Relaxed structures: I4/m CsAgO(110) on F-43m ZnSe(110)

3 cells of CsAgO(110) on 6 of ZnSe(110), with [1-1-1] along [1-10]; the film is strained by +3.2% and −0.8% in the plane and −0.6% along its normal. The learned potential PET-MAD placed the film on the substrate, for up to three pairs of terminations. DFT then relaxed up to 6 Å on each side of the interface, with the rest of the substrate held and the rest of the film rigid, and the same atoms of each slab alone.

The interface (36 Ag, 36 Cs, 36 O, 60 Se and 60 Zn atoms), relaxed in r2SCAN+rVV10:
228
Lattice="7.9828 0 0 0 16.9341 0 0 0 53.76" pbc="T T F"
Se 3.988 4.356 6.813
Se 7.98 4.356 6.813
Se 3.988 10.001 6.813
Se 7.98 10.001 6.813
Se 3.988 15.646 6.813
Se 7.98 15.646 6.813
Zn 1.991 3.236 7.445
Zn 5.983 3.236 7.445
Zn 1.991 8.88 7.445
Zn 5.983 8.88 7.445
Zn 1.991 14.525 7.445
Zn 5.983 14.525 7.445
Zn 0.001 5.633 8.882
Zn 3.992 5.633 8.882
Zn 0.001 11.277 8.882
Zn 3.992 11.277 8.882
Zn 0.001 16.922 8.882
Zn 3.992 16.922 8.882
Se 1.995 1.408 8.983
Se 5.987 1.408 8.983
Se 1.995 7.052 8.983
Se 5.987 7.052 8.983
Se 1.995 12.697 8.983
Se 5.987 12.697 8.983
Se 0.001 4.252 10.938
Se 3.992 4.252 10.938
Se 0.001 9.897 10.938
Se 3.992 9.897 10.938
Se 0.001 15.541 10.938
Se 3.992 15.541 10.938
Zn 1.997 2.833 10.981
Zn 5.989 2.833 10.981
Zn 1.997 8.478 10.981
Zn 5.989 8.478 10.981
Zn 1.997 14.122 10.981
Zn 5.989 14.122 10.981
Zn 0 0 12.951
Zn 3.991 0 12.951
Se 1.996 1.411 12.951
Se 5.987 1.411 12.951
Zn 0 5.645 12.951
Zn 3.991 5.645 12.951
Se 1.996 7.056 12.951
Se 5.987 7.056 12.951
Zn 0 11.289 12.951
Zn 3.991 11.289 12.951
Se 1.996 12.701 12.951
Se 5.987 12.701 12.951
Zn 1.996 2.822 14.947
Zn 5.987 2.822 14.947
Se 0 4.234 14.947
Se 3.991 4.234 14.947
Zn 1.996 8.467 14.947
Zn 5.987 8.467 14.947
Se 0 9.878 14.947
Se 3.991 9.878 14.947
Zn 1.996 14.112 14.947
Zn 5.987 14.112 14.947
Se 0 15.523 14.947
Se 3.991 15.523 14.947
Zn 0 0 16.942
Zn 3.991 0 16.942
Se 1.996 1.411 16.942
Se 5.987 1.411 16.942
Zn 0 5.645 16.942
Zn 3.991 5.645 16.942
Se 1.996 7.056 16.942
Se 5.987 7.056 16.942
Zn 0 11.289 16.942
Zn 3.991 11.289 16.942
Se 1.996 12.701 16.942
Se 5.987 12.701 16.942
Zn 1.996 2.822 18.938
Zn 5.987 2.822 18.938
Se 0 4.234 18.938
Se 3.991 4.234 18.938
Zn 1.996 8.467 18.938
Zn 5.987 8.467 18.938
Se 0 9.878 18.938
Se 3.991 9.878 18.938
Zn 1.996 14.112 18.938
Zn 5.987 14.112 18.938
Se 0 15.523 18.938
Se 3.991 15.523 18.938
Zn 0 0.021 20.901
Zn 3.994 0.008 20.919
Se 1.999 1.43 20.934
Se 5.982 1.435 20.943
Zn 0 5.681 20.903
Zn 3.985 5.688 20.917
Zn 3.988 11.295 20.921
Se 1.987 12.7 20.937
Se 5.991 12.701 20.937
Se 1.986 7.113 20.98
Se 5.992 7.103 20.967
Zn 7.98 11.262 20.999
Se 7.964 4.227 22.895
Se 3.965 4.263 22.93
Se 3.994 9.88 22.941
Se 0.023 15.513 22.882
Se 4.005 15.511 22.901
Zn 1.992 2.825 22.96
Zn 5.949 2.814 22.989
Zn 1.919 8.524 23.036
Zn 6.045 8.51 23.015
Zn 2.012 14.058 22.985
Zn 6.017 14.094 22.96
Se 7.972 10.01 23.129
Zn 7.936 0.419 24.388
Zn 4.064 11.759 24.411
Zn 7.948 6.014 24.467
Zn 4 0.303 24.555
Zn 3.897 6.026 24.563
Se 1.984 1.491 24.984
Se 5.934 7.145 25.037
Se 5.968 1.538 25.051
Se 1.914 7.204 25.095
Se 2.091 12.886 25.078
Se 6.019 12.925 25.061
Zn 0.044 11.583 25.18
Cs 3.496 9.473 27.615
Cs 0.698 15.277 27.674
Cs 6.069 3.943 27.836
Ag 7.889 11.385 27.88
O 5.985 10.734 28.023
Ag 5.197 0.184 28.109
Ag 2.601 5.831 28.119
O 1.786 12.066 28.118
Cs 4.286 13.488 28.096
O 3.274 16.396 28.132
O 7.127 0.897 28.213
O 0.671 5.117 28.155
O 4.514 6.583 28.194
Cs 7.199 7.805 28.199
Cs 1.754 2.226 28.328
Ag 5.977 10.78 30.076
Ag 1.664 12.183 30.149
Ag 7.029 0.962 30.241
Ag 0.639 5.138 30.2
Ag 4.403 6.645 30.224
Ag 3.272 16.398 30.179
O 5.879 10.776 32.125
O 0.585 5.132 32.245
Ag 7.769 11.552 32.197
O 1.679 12.328 32.194
O 3.224 16.398 32.228
Ag 5.114 0.258 32.269
O 7.005 1.048 32.288
Cs 1.773 2.22 32.323
Cs 5.825 3.93 32.332
Ag 2.479 5.92 32.268
O 4.368 6.711 32.273
Cs 7.095 7.864 32.323
Cs 3.164 9.575 32.332
Cs 4.434 13.509 32.323
Cs 0.503 15.22 32.332
Cs 0.448 5.05 35.149
Cs 5.77 10.695 35.149
Cs 3.109 16.34 35.149
Cs 7.156 1.116 35.155
O 1.916 2.282 35.245
Ag 3.802 3.089 35.246
Cs 4.495 6.761 35.155
O 7.237 7.927 35.245
Ag 1.141 8.734 35.246
Cs 1.834 12.405 35.155
O 4.576 13.571 35.245
Ag 6.463 14.379 35.246
O 5.693 3.888 35.257
O 3.032 9.533 35.257
O 0.371 15.178 35.257
Ag 1.907 2.279 37.291
Ag 5.693 3.873 37.303
Ag 7.229 7.923 37.291
Ag 3.032 9.518 37.303
Ag 4.568 13.568 37.291
Ag 0.371 15.163 37.303
O 1.907 2.273 39.336
O 5.685 3.877 39.349
O 7.228 7.918 39.336
O 3.023 9.522 39.349
O 4.567 13.563 39.336
O 0.363 15.166 39.349
Cs 7.156 1.108 39.446
Ag 3.795 3.076 39.35
Cs 0.442 5.042 39.438
Cs 4.495 6.753 39.446
Ag 1.133 8.721 39.35
Cs 5.764 10.687 39.438
Cs 1.834 12.398 39.446
Ag 6.455 14.366 39.35
Cs 3.103 16.331 39.438
Cs 1.778 2.228 42.263
Cs 5.826 3.938 42.269
Cs 7.1 7.873 42.263
Cs 3.165 9.583 42.269
Cs 4.439 13.518 42.263
Cs 0.504 15.228 42.269
Ag 5.132 0.267 42.36
O 7.023 1.066 42.372
O 0.585 5.104 42.36
Ag 2.471 5.911 42.36
O 4.362 6.711 42.372
O 5.907 10.749 42.36
Ag 7.793 11.556 42.36
O 1.701 12.355 42.372
O 3.246 16.394 42.36
Ag 7.034 1.054 44.417
Ag 0.563 5.128 44.407
Ag 4.373 6.699 44.417
Ag 5.885 10.773 44.407
Ag 1.712 12.344 44.417
Ag 3.224 16.417 44.407
Ag 5.118 0.277 46.485
O 7.033 1.037 46.458
O 0.547 5.16 46.45
Ag 2.457 5.922 46.485
O 4.372 6.682 46.458
O 5.869 10.805 46.45
Ag 7.779 11.566 46.485
O 1.712 12.326 46.458
O 3.208 16.449 46.45
Cs 1.641 2.207 46.786
Cs 5.954 3.982 46.786
Cs 6.963 7.852 46.786
Cs 3.293 9.627 46.786
Cs 4.302 13.497 46.786
Cs 0.632 15.271 46.786

The strained slab of I4/m CsAgO(110) alone (36 Ag, 36 Cs and 36 O atoms), relaxed in r2SCAN+rVV10:
108
Lattice="7.9828 0 0 0 16.9341 0 0 0 32" pbc="T T F"
Cs 1.629 2.253 6.578
Cs 5.955 4.03 6.57
Cs 6.95 7.899 6.581
Cs 3.288 9.674 6.587
Cs 4.288 13.542 6.572
Cs 0.628 15.319 6.585
Ag 5.117 0.326 6.819
O 7.023 1.093 6.84
O 0.552 5.204 6.839
Ag 2.458 5.969 6.82
O 4.364 6.734 6.841
O 5.871 10.851 6.84
Ag 7.778 11.616 6.82
O 1.701 12.379 6.84
O 3.212 16.493 6.84
Ag 7.013 1.082 8.885
Ag 0.577 5.182 8.883
Ag 4.353 6.724 8.886
Ag 5.899 10.829 8.884
Ag 1.691 12.37 8.885
Ag 3.239 16.471 8.884
Ag 5.135 0.294 10.937
O 7.027 1.083 10.932
O 0.579 5.153 10.93
Ag 2.472 5.94 10.938
O 4.365 6.728 10.933
O 5.902 10.797 10.931
Ag 7.795 11.584 10.938
O 1.705 12.372 10.932
O 3.241 16.441 10.93
Cs 1.778 2.264 11.03
Cs 5.83 3.975 11.039
Cs 7.1 7.909 11.03
Cs 3.169 9.62 11.039
Cs 4.439 13.553 11.03
Cs 0.508 15.264 11.039
Cs 7.161 1.16 13.861
Cs 0.453 5.095 13.855
Cs 4.5 6.805 13.861
Cs 5.775 10.739 13.855
Cs 1.839 12.45 13.861
Cs 3.114 16.384 13.855
O 1.921 2.326 13.952
Ag 3.807 3.133 13.953
O 5.698 3.933 13.964
O 7.242 7.971 13.952
Ag 1.146 8.778 13.953
O 3.037 9.577 13.964
O 4.581 13.616 13.952
Ag 6.468 14.423 13.953
O 0.376 15.222 13.964
Ag 1.912 2.323 15.997
Ag 5.698 3.918 16.01
Ag 7.234 7.968 15.997
Ag 3.037 9.562 16.01
Ag 4.573 13.612 15.997
Ag 0.376 15.207 16.01
O 1.911 2.317 18.043
O 7.233 7.962 18.043
O 4.572 13.607 18.043
Ag 3.8 3.12 18.057
O 5.69 3.921 18.056
Cs 0.447 5.086 18.145
Ag 1.139 8.765 18.057
O 3.029 9.566 18.056
Cs 5.769 10.731 18.145
Ag 6.46 14.41 18.057
O 0.368 15.211 18.056
Cs 3.108 16.375 18.145
Cs 7.161 1.152 18.153
Cs 4.5 6.797 18.153
Cs 1.839 12.442 18.153
Cs 1.783 2.272 20.97
Cs 5.831 3.983 20.976
Cs 7.105 7.917 20.97
Cs 3.17 9.627 20.976
Cs 4.444 13.562 20.97
Cs 0.509 15.272 20.976
Ag 5.137 0.311 21.067
O 7.028 1.11 21.078
O 0.59 5.149 21.067
Ag 2.476 5.956 21.067
O 4.367 6.755 21.078
O 5.912 10.793 21.067
Ag 7.798 11.601 21.067
O 1.706 12.4 21.078
O 3.251 16.438 21.067
Ag 7.039 1.099 23.123
Ag 0.568 5.172 23.114
Ag 4.378 6.744 23.123
Ag 5.89 10.817 23.114
Ag 1.717 12.388 23.123
Ag 3.229 16.462 23.114
Ag 5.123 0.321 25.191
O 7.038 1.081 25.164
O 0.552 5.204 25.157
Ag 2.462 5.966 25.191
O 4.377 6.726 25.164
O 5.874 10.849 25.157
Ag 7.784 11.611 25.191
O 1.716 12.371 25.164
O 3.213 16.494 25.157
Cs 1.646 2.252 25.493
Cs 5.959 4.026 25.493
Cs 6.968 7.896 25.493
Cs 3.298 9.671 25.493
Cs 4.307 13.541 25.493
Cs 0.637 15.316 25.493
